Relaxed structures from a DFT study of an adlayer of atomic H on Pt(111)

They can include metastable forms and reference structures, such as a clean host or a free molecule. Learned potentials proposed many of the starting structures, and made any amorphous part.

A slab (H15Pt76), relaxed in rev-vdW-DF2 with the first 38 atoms held:
91
Lattice="12.1874 0 0 -6.0937 10.5546 0 0 0 22.5" pbc="T T F"
Pt 0 0 6
Pt 4.811 0.555 6
Pt 9.622 1.111 6
Pt 2.245 1.667 6
Pt 7.056 2.222 6
Pt -0.321 2.777 6
Pt 4.49 3.333 6
Pt 9.301 3.889 6
Pt 1.924 4.444 6
Pt 6.735 5 6
Pt -0.641 5.555 6
Pt 4.169 6.111 6
Pt -3.207 6.666 6
Pt 1.604 7.222 6
Pt 6.414 7.777 6
Pt -0.962 8.333 6
Pt 3.849 8.888 6
Pt -3.528 9.444 6
Pt 1.283 9.999 6
Pt 3.207 0.37 8.283
Pt 8.018 0.926 8.283
Pt 0.641 1.481 8.283
Pt 5.452 2.037 8.283
Pt 10.263 2.592 8.283
Pt 2.886 3.148 8.283
Pt 7.697 3.703 8.283
Pt 0.321 4.259 8.283
Pt 5.132 4.814 8.283
Pt -2.245 5.37 8.283
Pt 2.566 5.925 8.283
Pt 7.377 6.481 8.283
Pt 0 7.036 8.283
Pt 4.811 7.592 8.283
Pt -2.566 8.147 8.283
Pt 2.245 8.703 8.283
Pt -5.132 9.258 8.283
Pt -0.321 9.814 8.283
Pt 4.49 10.369 8.283
Pt 6.41 0.729 10.55
Pt 3.843 1.825 10.538
Pt 6.103 3.519 10.527
Pt 3.515 4.635 10.54
Pt 1.599 0.157 10.565
Pt 11.241 1.285 10.566
Pt 8.678 2.4 10.554
Pt 1.288 2.952 10.567
Pt -1.273 4.061 10.578
Pt 8.352 5.173 10.568
Pt 0.953 5.738 10.567
Pt 5.769 6.288 10.566
Pt -1.607 6.835 10.578
Pt 3.196 7.412 10.566
Pt -4.176 7.941 10.576
Pt 0.629 8.504 10.565
Pt 5.448 9.059 10.575
Pt -1.933 9.602 10.566
Pt 2.885 10.178 10.562
Pt 7.025 2.196 12.849
Pt 4.5 3.313 12.8
Pt 4.836 0.604 12.903
Pt 9.581 1.099 12.887
Pt 2.299 1.685 12.892
Pt -0.291 2.756 12.935
Pt 9.287 3.849 12.933
Pt 1.983 4.392 12.901
Pt 6.684 4.941 12.896
Pt -0.628 5.528 12.929
Pt 4.184 6.038 12.895
Pt -3.215 6.633 12.928
Pt 1.612 7.206 12.919
Pt 6.398 7.732 12.934
Pt -0.955 8.333 12.926
Pt 3.834 8.881 12.929
Pt -3.52 9.434 12.923
Pt 1.282 10.046 12.889
Pt 6.1 10.54 12.921
H 3.247 0.424 13.824
H 0.696 1.48 13.822
H 10.238 2.539 13.827
H 7.626 3.64 13.818
H 0.38 4.235 13.828
H -2.246 5.339 13.835
H 2.602 5.864 13.824
H 7.344 6.409 13.824
H 0.01 7.027 13.834
H 4.787 7.528 13.819
H -2.565 8.144 13.833
H 2.22 8.728 13.816
H -5.138 9.245 13.828
H -0.301 9.87 13.82
H 4.453 10.386 13.821

A slab (H15Pt76), relaxed in rev-vdW-DF2 with the first 38 atoms held:
91
Lattice="12.1874 0 0 -6.0937 10.5546 0 0 0 22.5" pbc="T T F"
Pt 0 0 6
Pt 4.811 0.555 6
Pt 9.622 1.111 6
Pt 2.245 1.667 6
Pt 7.056 2.222 6
Pt -0.321 2.777 6
Pt 4.49 3.333 6
Pt 9.301 3.889 6
Pt 1.924 4.444 6
Pt 6.735 5 6
Pt -0.641 5.555 6
Pt 4.169 6.111 6
Pt -3.207 6.666 6
Pt 1.604 7.222 6
Pt 6.414 7.777 6
Pt -0.962 8.333 6
Pt 3.849 8.888 6
Pt -3.528 9.444 6
Pt 1.283 9.999 6
Pt 3.207 0.37 8.283
Pt 8.018 0.926 8.283
Pt 0.641 1.481 8.283
Pt 5.452 2.037 8.283
Pt 10.263 2.592 8.283
Pt 2.886 3.148 8.283
Pt 7.697 3.703 8.283
Pt 0.321 4.259 8.283
Pt 5.132 4.814 8.283
Pt -2.245 5.37 8.283
Pt 2.566 5.925 8.283
Pt 7.377 6.481 8.283
Pt 0 7.036 8.283
Pt 4.811 7.592 8.283
Pt -2.566 8.147 8.283
Pt 2.245 8.703 8.283
Pt -5.132 9.258 8.283
Pt -0.321 9.814 8.283
Pt 4.49 10.369 8.283
Pt -1.614 6.824 10.543
Pt 0.658 8.508 10.539
Pt -1.934 9.629 10.52
Pt 1.593 0.185 10.555
Pt 6.422 0.728 10.554
Pt 11.228 1.283 10.581
Pt 3.838 1.859 10.555
Pt 8.654 2.376 10.565
Pt 1.269 2.97 10.568
Pt 6.087 3.501 10.578
Pt -1.29 4.052 10.562
Pt 3.522 4.626 10.577
Pt 8.326 5.156 10.562
Pt 0.952 5.736 10.572
Pt 5.775 6.277 10.578
Pt 3.224 7.395 10.567
Pt -4.17 7.932 10.564
Pt 5.468 9.058 10.579
Pt 2.908 10.167 10.568
Pt -0.973 8.343 12.798
Pt -3.46 9.432 12.85
Pt 4.786 0.479 12.852
Pt 9.62 1.083 12.93
Pt 2.272 1.617 12.886
Pt 7.037 2.17 12.934
Pt -0.321 2.777 12.935
Pt 4.479 3.29 12.933
Pt 9.305 3.879 12.864
Pt 1.901 4.449 12.927
Pt 6.753 4.978 12.933
Pt -0.657 5.601 12.917
Pt 4.169 6.094 12.928
Pt -3.156 6.681 12.919
Pt 1.547 7.225 12.893
Pt 6.462 7.759 12.937
Pt 3.851 8.868 12.924
Pt 1.226 9.957 12.893
Pt -6.058 10.533 12.94
H 7.986 0.862 13.828
H 0.689 1.463 13.828
H 5.412 1.936 13.814
H 10.253 2.601 13.821
H 2.871 3.095 13.818
H 7.717 3.689 13.816
H 0.279 4.295 13.841
H 5.128 4.791 13.829
H 2.525 5.946 13.819
H 7.442 6.48 13.846
H 4.815 7.576 13.83
H 2.173 8.677 13.823
H -5.031 9.252 13.818
H 4.5 10.346 13.836
H -1.952 6.032 14.029

A slab (H19Pt76), relaxed in rev-vdW-DF2 with the first 38 atoms held:
95
Lattice="12.1874 0 0 -6.0937 10.5546 0 0 0 22.5" pbc="T T F"
Pt 0 0 6
Pt 4.811 0.555 6
Pt 9.622 1.111 6
Pt 2.245 1.667 6
Pt 7.056 2.222 6
Pt -0.321 2.777 6
Pt 4.49 3.333 6
Pt 9.301 3.889 6
Pt 1.924 4.444 6
Pt 6.735 5 6
Pt -0.641 5.555 6
Pt 4.169 6.111 6
Pt -3.207 6.666 6
Pt 1.604 7.222 6
Pt 6.414 7.777 6
Pt -0.962 8.333 6
Pt 3.849 8.888 6
Pt -3.528 9.444 6
Pt 1.283 9.999 6
Pt 3.207 0.37 8.283
Pt 8.018 0.926 8.283
Pt 0.641 1.481 8.283
Pt 5.452 2.037 8.283
Pt 10.263 2.592 8.283
Pt 2.886 3.148 8.283
Pt 7.697 3.703 8.283
Pt 0.321 4.259 8.283
Pt 5.132 4.814 8.283
Pt -2.245 5.37 8.283
Pt 2.566 5.925 8.283
Pt 7.377 6.481 8.283
Pt 0 7.036 8.283
Pt 4.811 7.592 8.283
Pt -2.566 8.147 8.283
Pt 2.245 8.703 8.283
Pt -5.132 9.258 8.283
Pt -0.321 9.814 8.283
Pt 4.49 10.369 8.283
Pt 1.602 0.176 10.563
Pt 6.413 0.732 10.563
Pt 11.224 1.287 10.563
Pt 3.847 1.843 10.563
Pt 8.658 2.398 10.563
Pt 1.281 2.954 10.563
Pt 6.092 3.509 10.563
Pt -1.284 4.064 10.563
Pt 3.526 4.62 10.563
Pt 8.337 5.176 10.563
Pt 0.961 5.731 10.563
Pt 5.771 6.287 10.563
Pt -1.605 6.842 10.563
Pt 3.206 7.398 10.563
Pt -4.171 7.953 10.563
Pt 0.64 8.509 10.563
Pt 5.451 9.064 10.563
Pt -1.926 9.62 10.563
Pt 2.885 10.175 10.563
Pt 4.814 0.543 12.915
Pt 9.625 1.098 12.914
Pt 2.248 1.654 12.915
Pt 7.059 2.209 12.915
Pt -0.317 2.765 12.915
Pt 4.494 3.32 12.915
Pt 9.304 3.876 12.915
Pt 1.928 4.431 12.914
Pt 6.739 4.987 12.914
Pt -0.638 5.542 12.914
Pt 4.173 6.098 12.914
Pt -3.204 6.653 12.914
Pt 1.607 7.209 12.915
Pt 6.418 7.764 12.914
Pt -0.959 8.32 12.914
Pt 3.852 8.875 12.914
Pt -3.525 9.431 12.914
Pt 1.286 9.986 12.915
Pt 6.097 10.542 12.914
H 3.21 0.359 13.835
H 8.021 0.915 13.835
H 0.644 1.47 13.835
H 5.455 2.026 13.835
H 10.266 2.581 13.835
H 2.889 3.137 13.835
H 7.7 3.692 13.835
H 0.323 4.248 13.835
H 5.134 4.804 13.835
H -2.242 5.359 13.835
H 2.568 5.914 13.835
H 7.379 6.47 13.835
H 0.003 7.025 13.835
H 4.814 7.581 13.835
H -2.563 8.136 13.835
H 2.248 8.692 13.835
H -5.129 9.247 13.835
H -0.318 9.803 13.835
H 4.493 10.358 13.835

A slab (H19Pt76), relaxed in rev-vdW-DF2 with the first 38 atoms held:
95
Lattice="12.1874 0 0 -6.0937 10.5546 0 0 0 22.5" pbc="T T F"
Pt 0 0 6
Pt 4.811 0.555 6
Pt 9.622 1.111 6
Pt 2.245 1.667 6
Pt 7.056 2.222 6
Pt -0.321 2.777 6
Pt 4.49 3.333 6
Pt 9.301 3.889 6
Pt 1.924 4.444 6
Pt 6.735 5 6
Pt -0.641 5.555 6
Pt 4.169 6.111 6
Pt -3.207 6.666 6
Pt 1.604 7.222 6
Pt 6.414 7.777 6
Pt -0.962 8.333 6
Pt 3.849 8.888 6
Pt -3.528 9.444 6
Pt 1.283 9.999 6
Pt 3.207 0.37 8.283
Pt 8.018 0.926 8.283
Pt 0.641 1.481 8.283
Pt 5.452 2.037 8.283
Pt 10.263 2.592 8.283
Pt 2.886 3.148 8.283
Pt 7.697 3.703 8.283
Pt 0.321 4.259 8.283
Pt 5.132 4.814 8.283
Pt -2.245 5.37 8.283
Pt 2.566 5.925 8.283
Pt 7.377 6.481 8.283
Pt 0 7.036 8.283
Pt 4.811 7.592 8.283
Pt -2.566 8.147 8.283
Pt 2.245 8.703 8.283
Pt -5.132 9.258 8.283
Pt -0.321 9.814 8.283
Pt 4.49 10.369 8.283
Pt 1.602 0.165 10.556
Pt 6.414 0.725 10.556
Pt 11.228 1.282 10.563
Pt 3.849 1.843 10.561
Pt 8.666 2.398 10.553
Pt 1.29 2.956 10.579
Pt 6.083 3.509 10.566
Pt -1.274 4.06 10.568
Pt 3.527 4.603 10.605
Pt 8.34 5.17 10.562
Pt 0.981 5.706 10.597
Pt 5.768 6.28 10.564
Pt -1.599 6.83 10.563
Pt 3.202 7.388 10.563
Pt -4.173 7.942 10.566
Pt 0.641 8.498 10.563
Pt 5.448 9.057 10.566
Pt -1.928 9.605 10.555
Pt 2.883 10.171 10.566
Pt 4.819 0.559 12.875
Pt 9.618 1.095 12.91
Pt 2.269 1.652 12.88
Pt 7.029 2.199 12.868
Pt -0.306 2.751 12.915
Pt 9.301 3.863 12.912
Pt 6.733 4.965 12.912
Pt -0.635 5.535 12.911
Pt 4.174 6.084 12.909
Pt -3.206 6.643 12.913
Pt 1.606 7.207 12.908
Pt 6.417 7.756 12.914
Pt -0.959 8.32 12.911
Pt 3.848 8.873 12.913
Pt -3.52 9.425 12.913
Pt 1.271 9.997 12.925
Pt 6.101 10.537 12.913
Pt 4.497 3.253 12.985
Pt 1.975 4.366 13.062
H 3.223 0.36 13.811
H 7.987 0.936 13.822
H 0.674 1.456 13.821
H 10.261 2.572 13.829
H 7.678 3.651 13.818
H 0.246 4.263 13.835
H 5.133 4.806 13.812
H -2.25 5.348 13.83
H 2.566 5.981 13.831
H 7.374 6.464 13.828
H 0.006 7.018 13.83
H 4.816 7.579 13.829
H -2.561 8.134 13.831
H 2.246 8.693 13.831
H -5.13 9.247 13.832
H -0.335 9.835 13.827
H 4.487 10.355 13.829
H 4.504 2.851 14.496
H 2.225 3.991 14.557

A slab (H19Pt76), relaxed in rev-vdW-DF2 with the first 38 atoms held:
95
Lattice="12.1874 0 0 -6.0937 10.5546 0 0 0 22.5" pbc="T T F"
Pt 0 0 6
Pt 4.811 0.555 6
Pt 9.622 1.111 6
Pt 2.245 1.667 6
Pt 7.056 2.222 6
Pt -0.321 2.777 6
Pt 4.49 3.333 6
Pt 9.301 3.889 6
Pt 1.924 4.444 6
Pt 6.735 5 6
Pt -0.641 5.555 6
Pt 4.169 6.111 6
Pt -3.207 6.666 6
Pt 1.604 7.222 6
Pt 6.414 7.777 6
Pt -0.962 8.333 6
Pt 3.849 8.888 6
Pt -3.528 9.444 6
Pt 1.283 9.999 6
Pt 3.207 0.37 8.283
Pt 8.018 0.926 8.283
Pt 0.641 1.481 8.283
Pt 5.452 2.037 8.283
Pt 10.263 2.592 8.283
Pt 2.886 3.148 8.283
Pt 7.697 3.703 8.283
Pt 0.321 4.259 8.283
Pt 5.132 4.814 8.283
Pt -2.245 5.37 8.283
Pt 2.566 5.925 8.283
Pt 7.377 6.481 8.283
Pt 0 7.036 8.283
Pt 4.811 7.592 8.283
Pt -2.566 8.147 8.283
Pt 2.245 8.703 8.283
Pt -5.132 9.258 8.283
Pt -0.321 9.814 8.283
Pt 4.49 10.369 8.283
Pt 1.287 2.941 10.549
Pt 1.603 0.166 10.562
Pt 6.416 0.723 10.569
Pt 11.22 1.27 10.554
Pt 3.851 1.834 10.562
Pt 8.666 2.395 10.567
Pt 6.103 3.504 10.566
Pt -1.278 4.07 10.56
Pt 3.542 4.617 10.551
Pt 8.346 5.174 10.564
Pt 0.962 5.734 10.564
Pt 5.775 6.283 10.565
Pt -1.603 6.854 10.576
Pt 3.19 7.389 10.576
Pt -4.168 7.948 10.569
Pt 0.635 8.498 10.597
Pt 5.444 9.051 10.568
Pt -1.916 9.607 10.587
Pt 2.88 10.164 10.565
Pt 4.815 0.543 12.913
Pt 9.637 1.094 12.913
Pt 2.243 1.655 12.923
Pt 7.074 2.207 12.914
Pt -0.295 2.783 12.869
Pt 4.496 3.316 12.911
Pt 9.338 3.875 12.925
Pt 1.911 4.404 12.855
Pt 6.755 4.977 12.912
Pt -0.601 5.51 12.908
Pt 4.181 6.084 12.91
Pt -3.185 6.638 12.922
Pt 6.423 7.755 12.918
Pt 3.84 8.855 12.918
Pt -3.524 9.43 12.908
Pt 1.294 9.971 12.924
Pt 6.094 10.537 12.912
Pt 1.586 7.165 13.005
Pt -0.933 8.284 13.028
H 3.211 0.354 13.835
H 8.038 0.92 13.832
H 0.628 1.503 13.822
H 5.458 2.03 13.829
H 10.319 2.589 13.823
H 2.86 3.152 13.823
H 7.716 3.683 13.832
H 5.144 4.786 13.83
H 2.652 5.889 13.83
H 7.383 6.455 13.834
H 4.821 7.576 13.834
H -2.679 8.136 13.833
H -5.134 9.245 13.831
H -0.271 9.945 13.843
H 4.494 10.354 13.831
H -2.186 5.34 13.85
H 2.25 8.675 13.863
H 0.413 6.254 14.06
H -0.775 8.081 14.568

A slab (H19Pt76), relaxed in rev-vdW-DF2 with the first 38 atoms held:
95
Lattice="12.1874 0 0 -6.0937 10.5546 0 0 0 22.5" pbc="T T F"
Pt 0 0 6
Pt 4.811 0.555 6
Pt 9.622 1.111 6
Pt 2.245 1.667 6
Pt 7.056 2.222 6
Pt -0.321 2.777 6
Pt 4.49 3.333 6
Pt 9.301 3.889 6
Pt 1.924 4.444 6
Pt 6.735 5 6
Pt -0.641 5.555 6
Pt 4.169 6.111 6
Pt -3.207 6.666 6
Pt 1.604 7.222 6
Pt 6.414 7.777 6
Pt -0.962 8.333 6
Pt 3.849 8.888 6
Pt -3.528 9.444 6
Pt 1.283 9.999 6
Pt 3.207 0.37 8.283
Pt 8.018 0.926 8.283
Pt 0.641 1.481 8.283
Pt 5.452 2.037 8.283
Pt 10.263 2.592 8.283
Pt 2.886 3.148 8.283
Pt 7.697 3.703 8.283
Pt 0.321 4.259 8.283
Pt 5.132 4.814 8.283
Pt -2.245 5.37 8.283
Pt 2.566 5.925 8.283
Pt 7.377 6.481 8.283
Pt 0 7.036 8.283
Pt 4.811 7.592 8.283
Pt -2.566 8.147 8.283
Pt 2.245 8.703 8.283
Pt -5.132 9.258 8.283
Pt -0.321 9.814 8.283
Pt 4.49 10.369 8.283
Pt 3.202 7.393 10.549
Pt 1.61 0.168 10.565
Pt 6.406 0.736 10.557
Pt 11.225 1.282 10.565
Pt 3.846 1.838 10.563
Pt 8.66 2.397 10.566
Pt 1.282 2.945 10.565
Pt 6.091 3.512 10.564
Pt -1.284 4.062 10.564
Pt 3.526 4.618 10.565
Pt 8.342 5.176 10.562
Pt 0.954 5.721 10.558
Pt 5.772 6.286 10.565
Pt -1.596 6.854 10.597
Pt -4.16 7.949 10.569
Pt 0.62 8.505 10.589
Pt 5.462 9.062 10.554
Pt -1.913 9.604 10.597
Pt 2.883 10.174 10.55
Pt 4.821 0.543 12.913
Pt 9.622 1.079 12.922
Pt 2.25 1.649 12.918
Pt 7.064 2.204 12.908
Pt -0.319 2.753 12.914
Pt 4.493 3.325 12.913
Pt 9.306 3.87 12.915
Pt 1.929 4.432 12.907
Pt 6.734 4.984 12.914
Pt -0.632 5.537 12.916
Pt 4.167 6.111 12.923
Pt -3.204 6.646 12.917
Pt 1.632 7.238 12.877
Pt 6.409 7.764 12.912
Pt 3.817 8.868 12.869
Pt -3.523 9.43 12.914
Pt 1.318 9.959 12.88
Pt 6.089 10.533 12.914
Pt -0.93 8.318 13.147
H 3.208 0.362 13.837
H 8.025 0.877 13.825
H 0.64 1.464 13.834
H 5.458 2.036 13.83
H 10.263 2.573 13.832
H 2.891 3.141 13.832
H 7.701 3.683 13.831
H 0.327 4.232 13.829
H 5.13 4.805 13.833
H -2.247 5.349 13.837
H 2.568 5.954 13.823
H 7.36 6.459 13.832
H 4.779 7.611 13.826
H -5.146 9.245 13.832
H -0.195 9.991 13.846
H 4.466 10.317 13.825
H 0.177 6.855 13.851
H -2.735 8.114 13.859
H -0.908 8.315 14.707

A slab (H22Pt76), relaxed in rev-vdW-DF2 with the first 38 atoms held:
98
Lattice="12.1874 0 0 -6.0937 10.5546 0 0 0 22.5" pbc="T T F"
Pt 0 0 6
Pt 4.811 0.555 6
Pt 9.622 1.111 6
Pt 2.245 1.667 6
Pt 7.056 2.222 6
Pt -0.321 2.777 6
Pt 4.49 3.333 6
Pt 9.301 3.889 6
Pt 1.924 4.444 6
Pt 6.735 5 6
Pt -0.641 5.555 6
Pt 4.169 6.111 6
Pt -3.207 6.666 6
Pt 1.604 7.222 6
Pt 6.414 7.777 6
Pt -0.962 8.333 6
Pt 3.849 8.888 6
Pt -3.528 9.444 6
Pt 1.283 9.999 6
Pt 3.207 0.37 8.283
Pt 8.018 0.926 8.283
Pt 0.641 1.481 8.283
Pt 5.452 2.037 8.283
Pt 10.263 2.592 8.283
Pt 2.886 3.148 8.283
Pt 7.697 3.703 8.283
Pt 0.321 4.259 8.283
Pt 5.132 4.814 8.283
Pt -2.245 5.37 8.283
Pt 2.566 5.925 8.283
Pt 7.377 6.481 8.283
Pt 0 7.036 8.283
Pt 4.811 7.592 8.283
Pt -2.566 8.147 8.283
Pt 2.245 8.703 8.283
Pt -5.132 9.258 8.283
Pt -0.321 9.814 8.283
Pt 4.49 10.369 8.283
Pt 1.621 0.19 10.586
Pt 6.406 0.731 10.558
Pt 11.221 1.307 10.571
Pt 3.831 1.849 10.586
Pt 8.648 2.386 10.569
Pt 1.289 2.933 10.585
Pt 6.079 3.501 10.576
Pt -1.266 4.052 10.577
Pt 3.55 4.616 10.571
Pt 8.341 5.175 10.552
Pt 0.966 5.725 10.557
Pt 5.772 6.303 10.57
Pt -1.588 6.836 10.571
Pt 3.213 7.403 10.573
Pt -4.165 7.97 10.577
Pt 0.641 8.501 10.574
Pt 5.457 9.072 10.557
Pt -1.938 9.605 10.572
Pt 2.878 10.177 10.574
Pt 0.006 0.017 12.848
Pt 4.794 0.529 12.848
Pt 1.957 4.42 12.845
Pt 9.31 3.862 12.872
Pt 6.731 4.996 12.869
Pt 4.172 6.111 12.95
Pt -3.187 6.662 12.874
Pt 1.631 7.178 12.927
Pt 6.437 7.797 12.95
Pt 3.874 8.913 12.929
Pt 1.25 9.986 12.93
Pt 9.622 1.09 12.95
Pt 7.031 2.209 12.95
Pt -0.283 2.766 13.039
Pt 4.484 3.297 13.035
Pt -0.615 5.516 12.95
Pt -0.943 8.321 12.956
Pt -3.535 9.457 13.036
Pt 2.254 1.656 13.103
H 7.759 3.709 13.8
H -2.275 5.405 13.802
H 7.364 6.418 13.8
H 2.249 8.694 13.787
H 7.958 0.952 13.86
H 10.247 2.519 13.868
H 5.092 4.856 13.866
H 0.003 6.954 13.859
H 4.878 7.62 13.857
H -2.494 8.153 13.871
H 5.72 2.542 14.041
H -0.244 4.217 14.042
H 2.793 6.422 13.998
H -4.81 8.765 14.042
H 0.012 9.356 14.004
H 3.95 10.3 14
H 2.516 0.248 14.135
H 0.9 2.133 14.138
H 3.343 2.588 14.136
H 12.15 0.028 14.412
H 4.805 0.486 14.413
H 1.993 4.451 14.41

A slab (H22Pt76), relaxed in rev-vdW-DF2 with the first 38 atoms held:
98
Lattice="12.1874 0 0 -6.0937 10.5546 0 0 0 22.5" pbc="T T F"
Pt 0 0 6
Pt 4.811 0.555 6
Pt 9.622 1.111 6
Pt 2.245 1.667 6
Pt 7.056 2.222 6
Pt -0.321 2.777 6
Pt 4.49 3.333 6
Pt 9.301 3.889 6
Pt 1.924 4.444 6
Pt 6.735 5 6
Pt -0.641 5.555 6
Pt 4.169 6.111 6
Pt -3.207 6.666 6
Pt 1.604 7.222 6
Pt 6.414 7.777 6
Pt -0.962 8.333 6
Pt 3.849 8.888 6
Pt -3.528 9.444 6
Pt 1.283 9.999 6
Pt 3.207 0.37 8.283
Pt 8.018 0.926 8.283
Pt 0.641 1.481 8.283
Pt 5.452 2.037 8.283
Pt 10.263 2.592 8.283
Pt 2.886 3.148 8.283
Pt 7.697 3.703 8.283
Pt 0.321 4.259 8.283
Pt 5.132 4.814 8.283
Pt -2.245 5.37 8.283
Pt 2.566 5.925 8.283
Pt 7.377 6.481 8.283
Pt 0 7.036 8.283
Pt 4.811 7.592 8.283
Pt -2.566 8.147 8.283
Pt 2.245 8.703 8.283
Pt -5.132 9.258 8.283
Pt -0.321 9.814 8.283
Pt 4.49 10.369 8.283
Pt -1.284 4.062 10.548
Pt 1.614 0.191 10.589
Pt 6.421 0.723 10.558
Pt 11.235 1.287 10.554
Pt 3.839 1.837 10.587
Pt 8.655 2.403 10.554
Pt 1.297 2.941 10.582
Pt 6.1 3.523 10.581
Pt 3.531 4.62 10.56
Pt 8.32 5.178 10.593
Pt 0.967 5.74 10.574
Pt 5.783 6.277 10.586
Pt -1.605 6.841 10.558
Pt 3.198 7.397 10.582
Pt -4.173 7.956 10.558
Pt 0.651 8.499 10.588
Pt 5.445 9.062 10.559
Pt -1.921 9.618 10.557
Pt 2.885 10.168 10.565
Pt 4.837 0.537 12.9
Pt 9.634 1.111 12.873
Pt 7.063 2.209 12.895
Pt -0.312 2.773 12.898
Pt 4.505 3.316 12.886
Pt 9.308 3.881 12.903
Pt 1.925 4.43 12.886
Pt -0.643 5.538 12.896
Pt 4.177 6.112 12.892
Pt -3.199 6.659 12.906
Pt 6.413 7.78 12.902
Pt -0.95 8.324 12.906
Pt 3.844 8.882 12.95
Pt -3.518 9.432 12.9
Pt -6.086 10.547 12.9
Pt 1.609 7.222 13.045
Pt 1.31 9.979 12.954
Pt 2.258 1.647 13.132
Pt 6.749 4.998 13.13
H 7.997 0.952 13.821
H 5.465 2.024 13.825
H 10.271 2.586 13.815
H 2.958 3.289 13.835
H 0.321 4.255 13.827
H 4.99 4.789 13.832
H -2.242 5.357 13.831
H 2.63 5.809 13.819
H -0.164 6.99 13.842
H 4.813 7.588 13.847
H -2.552 8.139 13.824
H -5.132 9.257 13.827
H -0.302 9.801 13.847
H 4.541 10.367 13.82
H 3.351 0.186 13.858
H 0.432 1.455 13.86
H 7.829 3.52 13.859
H 7.474 6.704 13.868
H 2.487 9.227 14.012
H 1.665 7.376 14.599
H 2.251 1.633 14.694
H 6.771 5.007 14.691

A slab (H22Pt76), relaxed in rev-vdW-DF2 with the first 38 atoms held:
98
Lattice="12.1874 0 0 -6.0937 10.5546 0 0 0 22.5" pbc="T T F"
Pt 0 0 6
Pt 4.811 0.555 6
Pt 9.622 1.111 6
Pt 2.245 1.667 6
Pt 7.056 2.222 6
Pt -0.321 2.777 6
Pt 4.49 3.333 6
Pt 9.301 3.889 6
Pt 1.924 4.444 6
Pt 6.735 5 6
Pt -0.641 5.555 6
Pt 4.169 6.111 6
Pt -3.207 6.666 6
Pt 1.604 7.222 6
Pt 6.414 7.777 6
Pt -0.962 8.333 6
Pt 3.849 8.888 6
Pt -3.528 9.444 6
Pt 1.283 9.999 6
Pt 3.207 0.37 8.283
Pt 8.018 0.926 8.283
Pt 0.641 1.481 8.283
Pt 5.452 2.037 8.283
Pt 10.263 2.592 8.283
Pt 2.886 3.148 8.283
Pt 7.697 3.703 8.283
Pt 0.321 4.259 8.283
Pt 5.132 4.814 8.283
Pt -2.245 5.37 8.283
Pt 2.566 5.925 8.283
Pt 7.377 6.481 8.283
Pt 0 7.036 8.283
Pt 4.811 7.592 8.283
Pt -2.566 8.147 8.283
Pt 2.245 8.703 8.283
Pt -5.132 9.258 8.283
Pt -0.321 9.814 8.283
Pt 4.49 10.369 8.283
Pt 1.621 0.189 10.586
Pt 6.407 0.73 10.558
Pt 11.221 1.306 10.571
Pt 3.832 1.848 10.586
Pt 8.648 2.385 10.569
Pt 1.289 2.932 10.585
Pt 6.079 3.5 10.576
Pt -1.266 4.051 10.576
Pt 3.55 4.615 10.571
Pt 8.341 5.173 10.552
Pt 0.966 5.724 10.557
Pt 5.772 6.302 10.57
Pt -1.588 6.835 10.571
Pt 3.214 7.402 10.573
Pt -4.165 7.969 10.577
Pt 0.642 8.5 10.574
Pt 5.458 9.071 10.557
Pt -1.938 9.604 10.573
Pt 2.879 10.176 10.574
Pt 0.007 0.016 12.848
Pt 4.794 0.527 12.849
Pt 1.957 4.418 12.845
Pt 9.31 3.86 12.872
Pt 6.731 4.994 12.871
Pt 4.172 6.109 12.95
Pt -3.187 6.66 12.875
Pt 1.632 7.176 12.927
Pt 6.437 7.795 12.95
Pt 3.874 8.911 12.93
Pt 1.25 9.983 12.93
Pt 9.623 1.088 12.95
Pt 7.031 2.206 12.95
Pt -0.283 2.764 13.037
Pt 4.484 3.295 13.034
Pt -0.615 5.514 12.951
Pt -0.943 8.319 12.956
Pt -3.535 9.456 13.037
Pt 2.254 1.654 13.104
H 7.758 3.706 13.8
H -2.274 5.404 13.802
H 7.364 6.417 13.8
H 2.251 8.692 13.788
H 7.96 0.95 13.86
H 10.245 2.52 13.867
H 5.094 4.855 13.866
H 0.003 6.953 13.859
H 4.877 7.62 13.858
H -2.494 8.152 13.871
H 5.719 2.537 14.04
H -0.244 4.215 14.042
H 2.791 6.418 13.997
H -4.81 8.763 14.043
H 0.014 9.354 14.005
H 3.952 10.3 14
H 2.516 0.247 14.136
H 0.9 2.131 14.137
H 3.343 2.586 14.136
H 12.153 0.026 14.412
H 4.805 0.482 14.413
H 1.994 4.447 14.41
